Relaxed structures from a DFT study of interstitial H near the interface of amorphous HfO2 on amorphous InGaZn4O7

They can include metastable forms and reference structures, such as a clean host or a free molecule. Learned potentials proposed many of the starting structures, and made any amorphous part.

A periodic cell (Ga11HHf40In11O157Zn44, charge -1), relaxed in r2SCAN:
264
Lattice="11 0 0 0 11 0 0 0 26.5684" pbc="T T T"
O 4.383 8.604 0.16
O 10.897 7.155 0.542
O 2.924 6.502 0.664
In 1.471 2.545 0.85
O 6.754 8.944 0.965
O 9.837 9.514 1.043
Zn 7.367 7.087 1.085
Zn 0.245 10.804 1.115
Zn 5.983 1.745 1.34
O 6.171 5.541 1.33
O 1.261 4.51 1.471
Zn 2.861 8.376 1.465
In 8.041 10.484 1.492
O 5.153 10.953 1.53
O 1.889 9.964 1.652
Zn 4.427 6.059 1.946
O 10.909 1.605 2.047
Zn 3.358 0.082 2.205
Zn 10.221 7.917 2.222
O 7.87 1.368 2.355
O 2.652 1.889 2.47
Zn 5.55 9.155 2.544
O 5.49 3.14 2.587
O 8.917 4.103 2.696
Zn 6.943 4.349 2.688
Ga 9.329 2.339 2.795
O 8.45 7.231 2.78
O 4.248 7.808 2.903
Zn 1.509 5.171 3.218
O 3.495 5.411 3.605
O 7.067 9.948 3.595
Zn 1.029 1.849 3.733
In 3.796 3.213 3.709
O 0.148 6.501 3.683
O 10.265 9.155 3.991
In 9.068 5.695 4.124
O 4.033 10.601 4.06
Zn 5.848 0.26 4.377
Zn 8.216 8.65 4.403
O 9.998 1.877 4.541
O 1.767 3.531 4.453
O 7.102 4.888 4.622
Ga 3.649 7.043 4.607
O 2.215 8.348 4.616
Zn 10.138 10.938 4.728
Ga 0.429 7.946 4.807
O 1.302 0.303 5.104
O 5.055 2.072 5.051
Ga 2.763 10.033 5.183
Zn 6.39 3.371 5.478
O 8.295 7.194 5.677
O 5.066 7.385 5.736
Zn 1.073 4.684 5.916
O 10.07 4.958 5.876
Zn 9.586 3.065 6.114
Zn 6.55 6.151 6.094
O 8.929 10.437 6.158
O 2.401 6.09 6.274
O 6.032 10.858 6.402
Ga 1.207 1.352 6.65
O 0.119 7.928 6.617
Zn 5.389 9.001 6.744
Zn 4.689 1.303 6.772
O 7.788 2.441 6.756
O 0.482 2.994 6.94
O 5.375 4.517 6.887
O 3.31 9.5 6.909
Ga 7.703 0.524 6.964
In 9.483 6.576 7.334
O 2.874 1.146 7.425
Zn 10.211 9.568 7.381
Zn 3.732 5.305 7.48
Zn 2.021 7.673 7.559
O 0.163 0.281 7.735
O 7.647 5.538 7.988
In 6.606 3.662 8.421
O 6.361 8.36 8.361
O 5.252 2.029 8.509
Ga 2.671 10.47 8.481
Zn 0.66 3.892 8.725
O 10.694 5.569 8.747
O 7.712 0.29 8.778
O 3.517 6.904 8.848
O 9.414 8.398 8.769
O 2.622 4.156 8.888
O 1.497 9.08 8.878
Zn 3.336 2.368 9.209
Ga 0.253 0.935 9.462
Zn 4.643 8.375 9.459
Zn 5.752 0.561 9.644
In 6.739 6.475 9.612
O 4.209 10.267 9.607
O 10.682 2.607 9.817
In 7.716 9.357 9.812
O 2.055 0.788 9.855
O 5.356 4.904 10.036
In 10.96 8.95 10.326
Zn 8.27 1.365 10.449
O 7.376 3.132 10.416
O 10.116 10.889 10.406
In 3.3 5.519 10.451
Ga 10.28 5.923 10.476
O 8.43 6.134 10.889
O 6.051 8.004 10.87
O 4.087 2.108 11.044
O 0.536 7.113 11.092
O 6.906 10.993 11.116
Zn 5.58 3.368 11.368
O 8.939 8.874 11.512
In 3.326 10.989 11.537
Zn 8.408 4.284 11.65
O 10.408 4.557 11.732
Zn 10.758 2.636 11.779
O 1.581 9.795 11.932
O 2.28 4.599 12.067
O 3.709 6.896 12.098
Zn 2.064 7.957 12.191
O 9.076 1.607 12.312
Zn 9.409 10.634 12.262
Zn 2.737 2.673 12.387
Zn 8.296 7.397 12.562
Ga 5.163 7.951 12.59
O 4.706 9.742 12.592
O 1.013 1.821 12.957
Zn 6.37 10.786 12.962
Zn 0.546 5.459 13.079
O 5.129 4.018 13.166
O 6.545 7.025 13.426
O 3.7 0.938 13.46
O 8.159 4.106 13.566
Zn 3.466 5.124 13.609
Zn 1.04 10.857 13.692
O 6.528 1.624 13.793
O 1.385 7.116 13.788
Ga 8.261 2.277 13.889
O 9.547 6.658 13.883
O 10.2 9.966 13.887
Zn 6.46 5.088 13.99
O 7.158 9.587 14.287
O 2.932 3.205 14.384
Zn 10.738 8.118 14.352
O 10.911 4.261 14.627
Zn 4.063 10.26 14.608
Hf 4.787 2.241 14.682
O 4.509 8.205 14.72
O 2.173 9.708 14.879
Hf 1.116 2.685 14.976
O 9.316 1.526 15.197
Hf 9.258 5.248 15.344
O 3.098 5.748 15.428
Hf 2.572 7.706 15.441
Hf 8.737 10.316 15.386
Hf 6.497 7.845 15.545
O 0.979 0.842 15.58
O 7.245 5.889 15.619
O 4.744 0.688 16.018
O 5.083 3.764 16.038
O 8.459 8.337 16.115
O 8.171 3.742 16.223
O 0.639 7.922 16.169
O 7.514 0.463 16.534
O 10.246 9.98 16.629
O 1.804 3.311 16.796
Hf 1.301 10.275 16.87
O 5.358 6.578 17.017
O 5.86 9.107 17.016
Hf 3.36 4.632 17.125
O 9.79 6.012 17.114
Hf 8.704 2.062 17.246
O 2.892 8.792 17.192
Hf 6.583 4.716 17.385
Hf 10.099 8.01 17.492
Hf 5.827 0.074 17.668
O 1.929 0.708 18.068
O 10.216 3.508 18.074
Hf 4.442 7.918 18.208
O 10.147 1.02 18.284
O 7.226 2.881 18.348
O 2.938 6.235 18.284
Hf 0.883 2.31 18.512
O 4.863 4.276 18.499
O 7.663 5.817 18.736
O 0.328 9.378 18.657
O 8.726 8.671 18.905
O 7.488 0.319 18.995
O 4.72 9.88 18.973
O 5.06 1.496 19.198
O 2.292 3.812 19.201
Hf 9.547 5.117 19.2
O 0.223 6.809 19.268
Hf 9.342 10.606 19.573
O 5.605 7.405 19.832
Hf 4.159 3.24 20.095
Hf 1.793 5.671 20.09
Hf 7.193 1.997 20.339
Hf 7.63 7.694 20.296
O 8.622 3.652 20.405
Hf 1.076 8.798 20.392
O 0.62 2.003 20.509
O 2.365 10.344 20.526
Hf 4.327 10.984 20.549
O 2.743 7.575 20.558
O 10.932 4.663 20.731
O 8.977 1.14 20.839
O 8.953 6.416 20.94
O 5.869 3.423 21.108
O 10.85 10.353 21.067
O 3.307 1.681 21.187
O 3.536 5.005 21.18
O 8.312 9.512 21.256
O 6.135 0.513 21.425
Hf 10.016 2.765 21.571
Hf 4.652 7.377 21.674
Hf 1.556 0.721 21.849
O 4.655 9.449 21.883
O 10.947 7.996 22.031
O 6.66 7.989 22.152
O 1.372 5.962 22.298
Hf 10.153 5.934 22.534
O 5.69 5.877 22.646
O 7.797 2.509 22.674
Hf 6.515 10.041 22.74
Hf 9.81 9.804 22.822
O 10.827 1.196 22.94
O 1.698 3.294 22.968
Hf 6.506 4.06 22.985
O 1.698 9.722 22.962
Hf 2.929 4.715 23.147
O 10.256 3.96 23.216
O 3.507 7.258 23.346
O 8.195 5.438 23.416
Hf 1.47 7.719 23.489
O 8.24 10.864 23.535
O 4.581 3.473 23.626
O 8.834 8.143 23.669
O 2.342 1.019 23.775
Hf 7.074 7.054 24.095
O 5.71 0.556 24.227
O 10.914 6.692 24.449
Hf 0.514 2.486 24.493
O 5.946 8.835 24.496
Hf 7.745 1.497 24.642
O 10.82 9.586 24.641
Hf 4.037 1.886 24.863
Zn 9.097 4.155 24.932
O 2.423 5.687 24.878
O 7.146 3.549 24.985
Hf 1.828 10.434 24.961
O 9.523 2.084 25.113
O 5.55 6.085 25.255
O 2.153 8.432 25.289
Hf 3.887 7.176 25.464
O 2.363 2.905 25.581
O 3.655 0.003 25.75
Hf 9.708 8.197 25.685
H 8.35 9.476 25.72
O 10.948 4.111 25.758
O 8.178 6.853 25.875
O 0.813 0.854 26.053
Hf 5.549 10.155 26.082
Zn 5.87 4.398 26.277
O 7.141 0.572 26.408
O 5.022 2.639 26.394
Hf 1.029 5.686 26.399

A periodic cell (Ga11HHf40In11O157Zn44, charge -1), relaxed in r2SCAN:
264
Lattice="11 0 0 0 11 0 0 0 26.5684" pbc="T T T"
O 4.511 8.614 0.129
O 7.5 8.907 0.085
O 10.852 7.265 0.533
O 2.924 6.528 0.574
In 1.622 2.642 0.765
Zn 0.114 10.972 1.044
Zn 7.27 7.079 1.115
O 9.765 9.65 1.121
O 1.893 10.093 1.134
Zn 6.061 1.732 1.245
O 6.099 5.44 1.335
Zn 2.753 8.412 1.308
O 1.301 4.578 1.384
O 5.42 10.75 1.482
In 7.855 10.441 1.577
Zn 3.478 0.09 1.821
O 10.991 1.72 2
Zn 4.433 6.198 1.969
O 7.926 1.374 2.325
O 2.761 1.849 2.34
H 6.188 7.783 2.255
Zn 10.283 8.016 2.252
O 8.933 4.116 2.637
Ga 9.376 2.36 2.741
O 5.607 2.933 2.676
Zn 6.942 4.29 2.664
O 8.556 7.243 2.75
Zn 5.323 9.084 2.763
O 3.774 7.822 2.909
Zn 1.589 5.19 3.146
Zn 1.098 1.824 3.647
O 3.581 5.355 3.612
O 7.086 9.947 3.57
In 3.839 3.18 3.665
O 0.252 6.528 3.682
O 4.107 10.524 3.825
O 10.328 9.175 3.994
In 9.094 5.683 4.067
Zn 5.88 0.355 4.302
O 1.784 3.517 4.347
Zn 8.206 8.605 4.349
O 10.017 1.874 4.496
O 7.122 4.827 4.591
Ga 3.525 7 4.671
Zn 10.124 10.959 4.689
Ga 0.443 7.955 4.846
O 2.21 8.417 4.946
O 1.428 0.384 5.052
O 4.981 2.038 5.103
Ga 2.883 10.124 5.106
Zn 6.356 3.332 5.467
O 8.252 7.169 5.642
O 5.058 7.432 5.624
Zn 1.066 4.647 5.816
O 10.07 4.958 5.816
Zn 6.496 6.143 5.959
Zn 9.583 3.065 6.059
O 2.415 6.036 6.236
O 8.992 10.438 6.156
O 6.147 10.864 6.292
Ga 1.232 1.385 6.617
O 0.058 7.85 6.637
O 7.809 2.442 6.734
Zn 5.479 9.014 6.68
Zn 4.675 1.134 6.796
O 3.601 9.895 6.827
Ga 7.76 0.528 6.948
O 0.475 3.018 6.891
O 5.414 4.558 6.869
In 9.445 6.537 7.307
Zn 10.245 9.559 7.381
O 2.85 1.297 7.49
Zn 3.745 5.262 7.487
Zn 1.878 7.505 7.615
O 0.194 0.296 7.696
O 7.708 5.478 8.032
O 6.384 8.34 8.319
In 6.635 3.634 8.393
Ga 2.717 10.508 8.442
O 5.29 2 8.482
Zn 0.675 3.895 8.682
O 10.752 5.6 8.709
O 1.539 9.088 8.748
O 7.733 0.279 8.765
O 3.49 6.894 8.813
O 9.437 8.399 8.771
O 2.635 4.172 8.886
Zn 3.364 2.38 9.193
Ga 0.282 0.934 9.432
Zn 4.655 8.361 9.385
Zn 5.772 0.552 9.646
In 6.765 6.454 9.595
O 4.231 10.251 9.603
O 10.73 2.61 9.799
In 7.742 9.345 9.798
O 2.067 0.737 9.869
O 5.362 4.9 10.024
In 0.017 8.964 10.287
Zn 8.281 1.349 10.449
O 7.39 3.12 10.413
Ga 10.313 5.927 10.445
O 10.149 10.887 10.385
In 3.311 5.518 10.453
O 6.063 7.995 10.824
O 8.466 6.133 10.877
O 4.096 2.106 11.026
O 0.593 7.116 11.021
O 6.925 10.977 11.114
Zn 5.59 3.364 11.355
O 8.97 8.875 11.505
In 3.344 10.965 11.525
Zn 8.44 4.277 11.627
O 10.44 4.556 11.704
Zn 10.787 2.626 11.762
O 1.59 9.768 11.91
O 2.303 4.584 12.077
O 3.728 6.893 12.083
Zn 2.076 7.935 12.184
O 9.105 1.592 12.304
Zn 9.451 10.619 12.258
Zn 2.751 2.647 12.387
Zn 8.327 7.395 12.544
Ga 5.193 7.941 12.544
O 4.731 9.726 12.59
O 1.023 1.798 12.962
Zn 6.397 10.771 12.966
Zn 0.572 5.422 13.078
O 5.144 4.004 13.166
O 3.727 0.923 13.447
O 6.568 7.034 13.402
O 8.178 4.091 13.544
Zn 3.477 5.083 13.634
Zn 1.05 10.844 13.694
O 6.549 1.609 13.8
O 1.39 7.092 13.773
Ga 8.282 2.26 13.88
O 9.558 6.646 13.872
O 10.214 9.953 13.906
Zn 6.48 5.094 13.951
O 7.175 9.588 14.315
O 2.941 3.176 14.386
Zn 10.748 8.098 14.359
O 10.921 4.236 14.62
Zn 4.081 10.244 14.601
Hf 4.804 2.224 14.688
O 4.53 8.195 14.734
O 2.185 9.694 14.861
Hf 1.126 2.659 14.991
O 9.328 1.514 15.202
Hf 9.258 5.228 15.316
O 3.092 5.728 15.446
Hf 2.591 7.692 15.416
Hf 8.763 10.292 15.423
Hf 6.512 7.843 15.547
O 0.997 0.82 15.607
O 7.24 5.88 15.595
O 4.762 0.67 16.021
O 5.072 3.747 16.05
O 8.476 8.322 16.136
O 8.162 3.731 16.209
O 0.656 7.9 16.165
O 7.54 0.437 16.575
O 10.278 9.952 16.676
O 1.816 3.274 16.807
Hf 1.326 10.236 16.883
O 5.367 6.566 17.018
O 9.777 5.988 17.081
O 5.885 9.089 17.055
Hf 8.719 2.06 17.24
Hf 3.348 4.621 17.152
O 2.916 8.765 17.162
Hf 6.575 4.707 17.367
Hf 10.137 7.968 17.519
Hf 5.826 0.061 17.693
O 1.925 0.656 18.12
O 10.226 3.48 18.059
Hf 4.456 7.912 18.204
O 10.123 0.992 18.32
O 7.229 2.864 18.336
O 2.948 6.23 18.334
Hf 0.875 2.265 18.536
O 4.862 4.275 18.505
O 7.663 5.818 18.721
O 0.436 9.28 18.686
O 8.772 8.662 18.937
O 7.447 0.282 19.047
O 4.656 9.895 18.98
O 5.064 1.498 19.22
O 2.278 3.805 19.191
Hf 9.554 5.103 19.17
O 0.163 6.678 19.21
Hf 9.302 10.605 19.638
O 5.575 7.39 19.846
Hf 4.141 3.244 20.103
Hf 1.773 5.656 20.104
Hf 7.171 2.011 20.335
Hf 7.627 7.655 20.271
O 8.623 3.641 20.397
O 0.579 1.974 20.522
Hf 1.065 8.854 20.489
Hf 4.331 0.001 20.588
O 2.673 7.543 20.647
O 10.91 4.637 20.759
O 2.373 10.338 20.766
O 8.938 1.15 20.874
O 8.959 6.393 20.902
O 5.868 3.465 21.09
O 10.809 10.365 21.111
O 3.303 1.706 21.19
O 3.441 4.888 21.27
O 8.298 9.515 21.302
O 6.136 0.538 21.454
Hf 9.989 2.764 21.586
Hf 4.634 7.396 21.712
O 4.754 9.438 21.837
Hf 1.542 0.81 21.973
O 6.713 7.907 22.132
O 10.889 7.947 22.073
O 1.34 5.883 22.344
Hf 10.143 5.885 22.488
Hf 6.656 9.989 22.648
O 7.777 2.551 22.677
O 5.6 5.902 22.729
O 1.542 3.029 22.854
O 10.756 1.14 23.049
Hf 6.47 4.096 22.965
Hf 9.943 9.878 23.009
Hf 2.754 4.489 23.191
O 1.276 9.733 23.16
O 10.178 3.96 23.253
O 8.156 5.523 23.313
O 3.49 7.487 23.37
Hf 1.432 7.653 23.537
O 4.543 3.452 23.593
O 8.262 10.914 23.59
O 2.542 0.785 23.789
O 8.69 8.347 23.929
Hf 7.041 7.054 24.119
O 5.687 0.606 24.247
O 5.912 8.862 24.366
O 10.846 6.729 24.475
Hf 7.738 1.594 24.619
Hf 0.278 2.589 24.57
Hf 4.051 1.839 24.825
O 2.36 5.765 24.766
O 7.108 3.638 24.97
O 10.624 9.725 24.998
Zn 8.938 4.654 25.175
Hf 1.784 10.436 25.159
O 9.452 2.107 25.276
O 5.555 6.139 25.301
O 2.089 8.423 25.347
O 2.305 3.044 25.35
Hf 3.898 7.226 25.425
O 10.832 4.256 25.771
O 3.694 0.067 25.912
O 8.266 6.507 25.863
Hf 9.467 8.292 25.891
Hf 5.63 10.175 25.937
O 0.824 1.038 26.038
Zn 5.795 4.39 26.274
Hf 0.99 5.807 26.34
O 7.157 0.602 26.362
O 4.928 2.644 26.432

A periodic cell (Ga11HHf40In11O157Zn44, net moment 1 μB), relaxed in r2SCAN:
264
Lattice="11 0 0 0 11 0 0 0 26.5684" pbc="T T T"
O 4.39 8.62 0.118
O 10.945 7.106 0.539
O 2.937 6.495 0.654
In 1.439 2.519 0.861
O 6.778 8.959 0.881
O 9.729 9.474 0.861
Zn 7.334 7.086 1.095
Zn 0.146 10.784 1.053
Zn 6.157 1.644 1.219
O 6.126 5.522 1.306
Zn 2.852 8.397 1.448
O 1.886 10.011 1.411
O 1.28 4.488 1.469
O 5.173 10.963 1.513
H 4.872 3.322 1.572
In 8.024 10.441 1.628
O 10.844 1.566 2.024
Zn 4.399 6.076 1.969
Zn 3.339 0.108 2.143
Zn 10.154 7.888 2.179
O 7.804 1.399 2.357
O 5.297 3.174 2.449
O 2.625 1.902 2.493
Zn 5.53 9.132 2.489
O 8.862 4.105 2.66
Zn 6.904 4.378 2.667
O 8.404 7.225 2.746
Ga 9.296 2.353 2.798
O 4.207 7.82 2.875
Zn 1.447 5.185 3.215
O 3.463 5.395 3.596
O 0.093 6.52 3.632
O 7.043 9.924 3.566
Zn 0.969 1.838 3.722
In 3.677 3.221 3.853
O 10.235 9.178 3.89
O 3.977 10.619 3.999
In 9.011 5.711 4.115
Zn 5.794 0.233 4.349
O 1.653 3.554 4.442
O 9.955 1.878 4.525
O 2.176 8.368 4.543
Zn 8.215 8.737 4.539
O 7.02 4.878 4.558
Ga 3.585 7.029 4.633
Zn 10.152 10.938 4.736
Ga 0.39 7.968 4.752
O 5.074 2.103 4.976
O 1.258 0.302 5.082
Ga 2.735 10.038 5.156
Zn 6.427 3.37 5.537
O 8.251 7.181 5.659
O 5.047 7.398 5.686
Zn 1.023 4.73 5.925
O 10.026 4.972 5.851
Zn 9.58 3.071 6.127
Zn 6.503 6.148 6.089
O 8.879 10.347 6.086
O 2.402 6.117 6.22
O 6.008 10.864 6.346
Ga 1.181 1.374 6.631
O 0.089 7.936 6.56
Zn 4.689 1.329 6.732
O 7.788 2.417 6.729
Zn 5.361 8.996 6.728
Ga 7.696 0.496 6.919
O 0.472 3.027 6.93
O 5.347 4.515 6.87
O 3.293 9.489 6.869
In 9.456 6.587 7.327
O 2.862 1.137 7.355
Zn 10.23 9.575 7.378
Zn 3.704 5.313 7.48
Zn 1.995 7.695 7.534
O 0.052 0.353 7.679
O 7.625 5.536 7.959
O 6.35 8.361 8.328
In 6.579 3.67 8.437
Ga 2.676 10.483 8.447
O 5.227 2.029 8.482
O 7.702 0.281 8.734
Zn 0.649 3.906 8.725
O 10.695 5.592 8.726
O 9.409 8.404 8.747
O 3.475 6.924 8.829
O 1.429 9.14 8.796
O 2.613 4.17 8.873
Zn 3.324 2.38 9.193
Ga 0.234 0.954 9.425
Zn 4.64 8.374 9.424
Zn 5.758 0.552 9.598
In 6.741 6.478 9.597
O 4.198 10.269 9.581
O 2.044 0.807 9.798
O 10.673 2.624 9.816
In 7.715 9.36 9.789
O 5.344 4.915 10.028
In 10.954 8.966 10.31
Zn 8.278 1.375 10.417
O 7.37 3.137 10.421
In 3.287 5.535 10.441
O 10.107 10.906 10.38
Ga 10.291 5.939 10.461
O 6.052 8.022 10.842
O 8.437 6.145 10.876
O 4.069 2.122 11.034
O 6.912 0.009 11.087
O 0.557 7.132 11.066
Zn 5.574 3.374 11.364
In 3.338 0.014 11.513
O 8.947 8.889 11.499
Zn 8.421 4.292 11.636
O 10.421 4.578 11.726
Zn 10.771 2.65 11.771
O 1.594 9.823 11.914
O 2.285 4.619 12.077
O 3.718 6.905 12.104
Zn 2.076 7.981 12.164
Zn 9.412 10.651 12.24
O 9.088 1.622 12.296
Zn 2.743 2.695 12.391
Zn 8.305 7.405 12.537
Ga 5.176 7.972 12.55
O 4.713 9.761 12.584
Zn 6.384 10.803 12.933
O 1.02 1.849 12.977
Zn 0.58 5.471 13.06
O 5.148 4.032 13.169
O 6.547 7.053 13.413
O 3.717 0.966 13.458
O 8.188 4.131 13.569
Zn 3.495 5.155 13.599
Zn 1.051 10.893 13.678
O 6.545 1.634 13.786
O 1.391 7.149 13.771
Ga 8.273 2.296 13.859
O 9.547 6.692 13.881
O 10.213 10.003 13.876
Zn 6.485 5.112 13.969
Zn 10.747 8.151 14.314
O 7.159 9.613 14.286
O 2.958 3.236 14.396
O 10.943 4.3 14.638
Zn 4.081 10.287 14.591
Hf 4.809 2.258 14.673
O 4.517 8.239 14.735
O 2.182 9.758 14.881
Hf 1.143 2.721 14.983
O 9.313 1.553 15.185
Hf 9.283 5.28 15.33
O 3.113 5.784 15.429
Hf 2.579 7.741 15.409
Hf 8.743 10.353 15.365
Hf 6.508 7.868 15.518
O 0.977 0.89 15.613
O 7.263 5.917 15.608
O 4.766 0.712 16.022
O 5.116 3.79 16.039
O 0.642 7.971 16.149
O 8.468 8.37 16.11
O 8.202 3.786 16.241
O 7.535 0.484 16.548
O 10.242 10.027 16.625
O 1.848 3.334 16.816
Hf 1.306 10.295 16.856
O 5.377 6.576 17.016
O 5.877 9.115 17.014
Hf 3.4 4.657 17.105
O 9.812 6.042 17.122
Hf 8.737 2.087 17.22
O 2.894 8.785 17.189
Hf 6.603 4.734 17.369
Hf 10.091 8.05 17.45
Hf 5.844 0.082 17.661
O 1.951 0.7 18.089
O 10.26 3.528 18.066
Hf 4.465 7.938 18.182
O 10.154 1.047 18.302
O 7.249 2.876 18.335
O 2.972 6.233 18.319
Hf 0.919 2.31 18.511
O 4.891 4.279 18.501
O 0.328 9.397 18.64
O 7.688 5.842 18.757
O 8.751 8.668 18.919
O 7.493 0.29 19.013
O 4.728 9.887 18.972
O 5.094 1.496 19.215
O 2.317 3.796 19.237
Hf 9.578 5.117 19.18
O 0.283 6.837 19.32
Hf 9.361 10.611 19.562
O 5.618 7.407 19.822
Hf 4.188 3.231 20.08
Hf 1.845 5.675 20.079
Hf 7.211 1.988 20.311
Hf 7.654 7.65 20.257
O 8.65 3.639 20.386
Hf 1.067 8.777 20.363
O 0.639 1.99 20.519
O 2.747 7.573 20.622
O 2.398 10.311 20.584
Hf 4.361 10.97 20.567
O 10.951 4.666 20.733
O 8.985 1.122 20.852
O 8.987 6.398 20.94
O 10.876 10.343 21.049
O 5.897 3.41 21.114
O 3.341 1.671 21.196
O 3.583 5.013 21.193
O 8.341 9.515 21.291
O 6.168 0.517 21.444
Hf 10.025 2.74 21.558
Hf 4.682 7.357 21.66
Hf 1.593 0.723 21.855
O 4.729 9.426 21.883
O 6.717 7.945 22.131
O 10.959 7.991 22.055
O 1.403 5.938 22.313
Hf 10.224 5.89 22.467
O 7.855 2.52 22.684
O 5.729 5.869 22.66
Hf 6.64 9.993 22.661
Hf 9.906 9.86 22.847
O 10.844 1.149 22.954
O 1.736 3.246 22.956
Hf 6.536 4.055 22.967
O 1.616 9.744 23.027
Hf 2.953 4.676 23.136
O 10.302 3.938 23.197
O 8.265 5.465 23.442
O 3.564 7.297 23.362
Hf 1.537 7.721 23.452
O 8.285 10.86 23.576
O 4.62 3.482 23.659
O 2.385 1.001 23.81
O 8.844 8.246 23.764
Hf 7.112 7.071 24.078
O 5.726 0.66 24.304
Hf 0.535 2.473 24.493
O 10.964 6.716 24.467
O 6.091 8.915 24.476
Hf 7.77 1.5 24.621
O 10.77 9.67 24.748
Hf 4.052 1.893 24.888
Zn 9.132 4.144 24.892
O 2.464 5.666 24.857
O 7.165 3.558 24.976
Hf 1.837 10.437 25.033
O 9.541 2.104 25.111
O 5.596 6.153 25.253
O 2.134 8.41 25.282
Hf 3.887 7.165 25.469
O 2.383 2.922 25.609
Hf 9.847 8.083 25.636
O 10.971 4.112 25.735
O 3.668 0.033 25.785
O 8.183 6.979 25.899
O 0.798 0.892 26.047
Hf 5.564 10.171 26.05
Zn 5.918 4.452 26.191
O 7.274 0.45 26.381
Hf 1.088 5.641 26.396
O 5.046 2.691 26.488
